Relaxed crystal structures

Y4Ga12Al (Im-3m), relaxed in r2SCAN:
{"group": "Im-3m", "cell": {"a": 8.665}, "sites": [["Y", "8c", 0.25, 0.25, 0.25], ["Ga", "12d", 0.25, 0, 0.5], ["Ga", "12e", 0.3106, 0, 0], ["Al", "2a", 0, 0, 0]]}

Y3Ga9Al2 (Immm), relaxed in r2SCAN:
{"group": "Immm", "cell": {"a": 4.154, "b": 9.826, "c": 12.87}, "sites": [["Y", "2a", 0, 0, 0], ["Y", "4i", 0, 0, 0.3209], ["Ga", "2d", 0.5, 0, 0.5], ["Ga", "8l", 0, 0.2742, 0.1389], ["Ga", "8l", 0, 0.3731, 0.3327], ["Al", "4h", 0, 0.2206, 0.5]]}

CoCu3Ga6 (P3m1), relaxed in revTPSS:
{"group": "P3m1", "cell": {"a": 4.086, "c": 9.805}, "sites": [["Co", "1a", 0, 0, 0], ["Cu", "1a", 0, 0, 0.4958], ["Cu", "1b", "1/3", "2/3", 0.138], ["Cu", "1b", "1/3", "2/3", 0.6376], ["Ga", "1a", 0, 0, 0.2437], ["Ga", "1a", 0, 0, 0.7561], ["Ga", "1b", "1/3", "2/3", 0.3837], ["Ga", "1b", "1/3", "2/3", 0.8893], ["Ga", "1c", "2/3", "1/3", 0.0392], ["Ga", "1c", "2/3", "1/3", 0.5703]]}
